Relaxed structures: P63/mmc V2AlC(0001) on Pm-3m ScPd3(111)

4 cells of V2AlC(0001) on 1 of ScPd3(111), with [2-1-10] along [10-1]; the film is strained by −2.6% and −2.6% in the plane and +1.4% along its normal. The learned potential PET-MAD placed the film on the substrate, for up to three pairs of terminations. DFT then relaxed up to 6 Å on each side of the interface, with the rest of the substrate held and the rest of the film rigid, and the same atoms of each slab alone.

The interface (8 Al, 8 C, 18 Pd, 6 Sc and 16 V atoms), relaxed in r2SCAN+rVV10:
56
Lattice="5.6084 0 0 -2.8042 4.857 0 0 0 38.4" pbc="T T F"
Pd -0.003 1.642 6.786
Pd -1.388 4.039 6.786
Pd 1.379 4.04 6.788
Sc 2.801 1.623 6.861
Pd 1.398 0.812 9.048
Pd 4.206 0.811 9.049
Sc -0.006 3.239 9.02
Pd 2.8 3.243 9.049
Sc 0 0 11.326
Pd 2.804 0 11.326
Pd -1.402 2.429 11.326
Pd 1.402 2.429 11.326
Pd 0 1.619 13.616
Sc 2.804 1.619 13.616
Pd -1.402 4.048 13.616
Pd 1.402 4.048 13.616
Pd 1.416 0.818 15.908
Pd 4.194 0.816 15.907
Sc -0.001 3.238 15.865
Pd 2.804 3.221 15.908
Sc -2.803 4.856 17.98
Pd 2.804 0.018 18.285
Pd 1.417 2.419 18.285
Pd 4.19 2.418 18.285
V 2.801 1.619 20.423
V -0.004 1.626 20.496
V -1.394 4.041 20.501
V 1.393 4.045 20.496
C 1.397 0.808 21.604
C 4.204 0.809 21.606
C -0.003 3.238 21.612
C 2.801 3.24 21.604
V 2.8 0.007 22.758
V 5.605 0 22.767
V 1.401 2.427 22.756
V 4.197 2.426 22.758
Al -0.004 1.618 24.943
Al 2.8 1.618 24.943
Al -1.406 4.047 24.943
Al 1.398 4.047 24.943
V 2.802 0.003 27.109
V 5.606 0.003 27.109
V 1.399 2.431 27.109
V 4.204 2.431 27.109
C 1.399 0.812 28.269
C 4.203 0.812 28.269
C -0.003 3.241 28.269
C 2.801 3.241 28.269
V -0.003 1.62 29.414
V 2.802 1.62 29.414
V -1.405 4.049 29.414
V 1.4 4.049 29.414
Al 2.802 0.003 31.625
Al 5.606 0.003 31.625
Al 1.4 2.431 31.625
Al 4.204 2.431 31.625

The strained slab of P63/mmc V2AlC(0001) alone (8 Al, 8 C and 16 V atoms), relaxed in r2SCAN+rVV10:
32
Lattice="5.6084 0 0 -2.8042 4.857 0 0 0 25.6" pbc="T T F"
V -0.01 1.619 7.239
V 2.794 1.619 7.239
V -1.412 4.048 7.24
V 1.392 4.048 7.239
C 1.394 0.809 8.327
C 4.198 0.809 8.327
C -0.008 3.237 8.327
C 2.796 3.237 8.327
V 1.394 2.428 9.498
V 4.198 2.428 9.498
V -0.008 4.856 9.498
V 2.796 4.856 9.498
Al -0.009 1.617 11.681
Al 2.795 1.617 11.681
Al -1.411 4.046 11.681
Al 1.393 4.046 11.681
V 2.796 0.001 13.848
V 5.601 0.001 13.848
V 1.394 2.43 13.848
V 4.198 2.43 13.848
C 1.393 0.811 15.008
C 4.198 0.811 15.008
C -0.009 3.24 15.008
C 2.796 3.24 15.008
V -0.008 1.619 16.153
V 2.796 1.619 16.153
V -1.41 4.048 16.153
V 1.394 4.048 16.153
Al 2.796 0.002 18.363
Al 5.601 0.002 18.363
Al 1.394 2.43 18.363
Al 4.198 2.43 18.363

The interface (8 Al, 8 C, 18 Pd, 6 Sc and 16 V atoms), relaxed in r2SCAN+rVV10:
56
Lattice="5.6084 0 0 -2.8042 4.857 0 0 0 38.4" pbc="T T F"
Pd -0.003 1.642 6.886
Pd -1.388 4.039 6.886
Pd 1.379 4.04 6.888
Sc 2.801 1.623 6.961
Pd 1.398 0.812 9.148
Pd 4.206 0.811 9.148
Sc -0.006 3.239 9.119
Pd 2.8 3.243 9.149
Sc 0 0 11.426
Pd 2.804 0 11.426
Pd -1.402 2.429 11.426
Pd 1.402 2.429 11.426
Pd 0 1.619 13.715
Sc 2.804 1.619 13.715
Pd -1.402 4.048 13.715
Pd 1.402 4.048 13.715
Pd 1.424 0.821 16.005
Pd 4.186 0.82 16.005
Sc -0.001 3.237 15.981
Pd 2.804 3.212 16.005
Sc -2.803 4.854 17.995
Pd 2.808 0.006 18.414
Pd 1.418 2.417 18.411
Pd 4.201 2.418 18.415
Al 2.806 1.615 20.439
Al 0 1.638 20.464
Al -1.383 4.033 20.463
Al 1.383 4.034 20.464
V -1.4 2.425 22.619
V 1.403 2.425 22.617
V 0 4.851 22.619
V 2.805 4.852 22.601
C 1.4 0.804 23.763
C 4.209 0.804 23.763
C 0 3.234 23.769
C 2.804 3.236 23.764
V 0.001 1.614 24.921
V 2.804 1.615 24.923
V -1.403 4.044 24.921
V 1.403 4.043 24.921
Al 1.401 2.425 27.095
Al 4.205 2.425 27.095
Al -0.001 4.854 27.095
Al 2.803 4.854 27.095
V 0 1.614 29.261
V 2.804 1.614 29.261
V -1.402 4.043 29.261
V 1.402 4.043 29.261
C 1.401 0.805 30.433
C 4.205 0.805 30.433
C -0.001 3.234 30.433
C 2.803 3.234 30.433
V 1.398 2.423 31.536
V 4.202 2.423 31.536
V -0.005 4.851 31.536
V 2.8 4.851 31.536

The strained slab of P63/mmc V2AlC(0001) alone (8 Al, 8 C and 16 V atoms), relaxed in r2SCAN+rVV10:
32
Lattice="5.6084 0 0 -2.8042 4.857 0 0 0 25.6" pbc="T T F"
Al -0.001 1.612 7.264
Al 2.804 1.612 7.264
Al -1.403 4.041 7.264
Al 1.401 4.041 7.264
V 1.403 2.421 9.436
V 4.207 2.421 9.436
V 0 4.849 9.436
V 2.805 4.849 9.436
C 1.402 0.802 10.593
C 4.207 0.802 10.593
C 0 3.231 10.593
C 2.804 3.231 10.593
V 0.001 1.611 11.75
V 2.805 1.611 11.75
V -1.401 4.04 11.75
V 1.403 4.04 11.75
Al 1.402 2.422 13.919
Al 4.206 2.422 13.919
Al 0 4.85 13.919
Al 2.804 4.85 13.919
V 0.001 1.611 16.086
V 2.805 1.611 16.086
V -1.401 4.039 16.086
V 1.403 4.039 16.086
C 1.402 0.802 17.258
C 4.206 0.802 17.258
C -0.001 3.23 17.258
C 2.804 3.23 17.258
V 1.398 2.42 18.361
V 4.203 2.42 18.361
V -0.004 4.848 18.361
V 2.8 4.848 18.361
